Relaxed point defects in Co7Al3 (C2/m)

Each is one defect in a periodic cell, named by the atoms that it adds and removes. Nearby atoms may have rearranged, and its site needn't be the most stable one. Unless it was free, the lattice is the bulk crystal's, which may come from another functional.

One Co vacancy (Al24Co55, net moment 82.9 μB), relaxed in r2SCAN:
79
Lattice="1.2969 8.024 -4.7363 1.2969 -8.024 -4.7363 -13.3471 0 4.8329" pbc="T T T"
Co -0.041 0 -8.517
Co 0.651 -1.997 -6.601
Co -5.401 0 -6.56
Co 0.651 1.997 -6.601
Al -0.745 0 -6.148
Co -2.06 -2.007 -5.629
Co -8.089 0 -5.584
Co -2.06 2.007 -5.629
Co -3.397 0 -5.183
Co 1.299 -4.001 -4.739
Co -4.731 -2.003 -4.686
Co 1.26 0 -4.722
Co -4.731 2.003 -4.686
Co 1.299 4.001 -4.739
Co -10.746 0 -4.612
Co -0.041 -6.018 -4.256
Co -0.037 -2.011 -4.256
Co -0.037 2.011 -4.256
Co -0.041 6.018 -4.256
Co -6.071 -4.002 -4.195
Co -6.067 0 -4.213
Co -6.071 4.002 -4.195
Co -1.369 -4.015 -3.8
Co -1.374 0 -3.799
Co -1.369 4.015 -3.8
Co -7.411 -1.995 -3.728
Co -7.411 1.995 -3.728
Al -2.692 -6.021 -3.287
Al -2.689 -2.006 -3.284
Al -2.689 2.006 -3.284
Al -2.692 6.021 -3.287
Al -8.718 -4.011 -3.229
Al -8.725 0 -3.214
Al -8.718 4.011 -3.229
Co -4.07 -4.012 -2.831
Co -10.109 -2.034 -2.804
Co -4.067 0 -2.835
Co -10.109 2.034 -2.804
Co -4.07 4.012 -2.831
Al 0.65 -4 -2.37
Al 0.65 4 -2.37
Al -5.38 -6.012 -2.315
Al -5.379 -2.01 -2.317
Al -5.379 2.01 -2.317
Al -5.38 6.012 -2.315
Al -11.309 0 -2.188
Co -0.657 -2.004 -1.856
Co -0.657 2.004 -1.856
Co -6.702 -3.997 -1.793
Co -6.65 0 -1.818
Co -6.702 3.997 -1.793
Al -8.069 -6.024 -1.351
Al -2.034 -4.018 -1.41
Al -2.035 0 -1.402
Al -2.034 4.018 -1.41
Al -8.069 6.024 -1.351
Al -8.122 -1.921 -1.328
Al -8.122 1.921 -1.328
Co -3.359 -2.009 -0.894
Co -3.359 2.009 -0.894
Co -9.378 -4.007 -0.841
Co -9.378 4.007 -0.841
Co -10.704 -6.01 -0.401
Co -4.694 -4.011 -0.437
Co -10.69 -1.984 -0.401
Co -4.677 0 -0.427
Co -10.69 1.984 -0.401
Co -4.694 4.011 -0.437
Co -10.704 6.01 -0.401
Co -6.04 -2.01 0.045
Co -6.04 2.01 0.045
Co -7.388 0 0.514
Co -8.683 -2.029 1.003
Co -8.683 2.029 1.003
Al -9.976 0 1.355
Co -11.381 -1.989 1.945
Co -5.38 0 1.895
Co -11.381 1.989 1.945
Al -12.699 0 2.477

One Al vacancy (Al23Co56, net moment 86.4 μB), relaxed in r2SCAN:
79
Lattice="1.2969 8.024 -4.7363 1.2969 -8.024 -4.7363 -13.3471 0 4.8329" pbc="T T T"
Al 1.929 -0.002 -7.116
Co 0.632 -2.013 -6.601
Co 0.638 2.001 -6.605
Co -5.404 -0.027 -6.546
Al -0.744 -0.007 -6.147
Co -2.058 -2.015 -5.635
Co -2.062 2.001 -5.634
Co -8.106 0.002 -5.53
Co -3.392 -0.003 -5.18
Co -4.687 -2.017 -4.712
Co 1.298 -0.008 -4.742
Co -4.732 1.987 -4.694
Co -10.699 -0.006 -4.626
Co -0.029 -6.03 -4.262
Co -0.033 -2.014 -4.252
Co -0.036 2.002 -4.26
Co -0.044 6.014 -4.266
Co -6.085 -4.001 -4.196
Co -6.066 -0.03 -4.208
Co -6.081 3.99 -4.198
Co -1.368 -4.022 -3.805
Co -1.368 -0.007 -3.801
Co -1.367 4.004 -3.803
Co -7.418 1.956 -3.748
Al -2.694 -6.021 -3.288
Al -8.653 -3.946 -3.274
Al -2.681 -2.014 -3.285
Al -2.693 1.993 -3.289
Al -2.697 6.01 -3.298
Co -8.695 -0.047 -3.215
Co -4.078 -4.014 -2.833
Co -10.091 -1.969 -2.798
Co -4.075 -0.019 -2.83
Co -10.053 1.958 -2.816
Co -4.073 4.005 -2.842
Al 0.654 -4.03 -2.385
Al -5.453 -2.02 -2.407
Al -5.378 -6.039 -2.328
Al -5.374 2.008 -2.326
Al -5.377 6.01 -2.345
Co -0.642 -2.01 -1.856
Co -0.655 2.002 -1.87
Co -6.67 -4.049 -1.798
Co -6.715 0.017 -1.837
Co -6.692 4.019 -1.81
Al -8.064 -6.027 -1.366
Al -2.035 -4.016 -1.41
Al -8.048 -2.009 -1.414
Al -2.027 -0.01 -1.404
Al -8.056 2.008 -1.358
Al -2.039 4.004 -1.415
Al -8.092 6.004 -1.219
Co -9.364 -4.004 -0.877
Co -3.38 -2.012 -0.914
Co -9.375 -0.01 -0.887
Co -3.354 1.993 -0.897
Co -9.39 3.981 -0.872
Co -4.705 -0.011 -0.454
Co -10.708 -6.003 -0.421
Co -4.689 -4.019 -0.44
Co -10.715 -2.01 -0.387
Co -10.714 1.991 -0.403
Co -4.687 3.996 -0.442
Co -10.686 5.998 -0.391
Co -6.039 -2.013 0.006
Co -6.023 2.008 0.04
Co -12.044 -4.018 0.087
Co -12.031 4.006 0.091
Co -7.368 -0.002 0.536
Co -2.677 -0.006 0.931
Co -8.69 -2.009 0.973
Co -8.701 1.996 0.981
Al -10 -4.01 1.483
Al -10.011 -0.012 1.499
Co -5.367 -0.009 1.896
Co -11.374 2.018 1.929
Co -11.371 -2.013 1.965
Al -12.69 4.018 2.449
Al -12.69 0.001 2.455
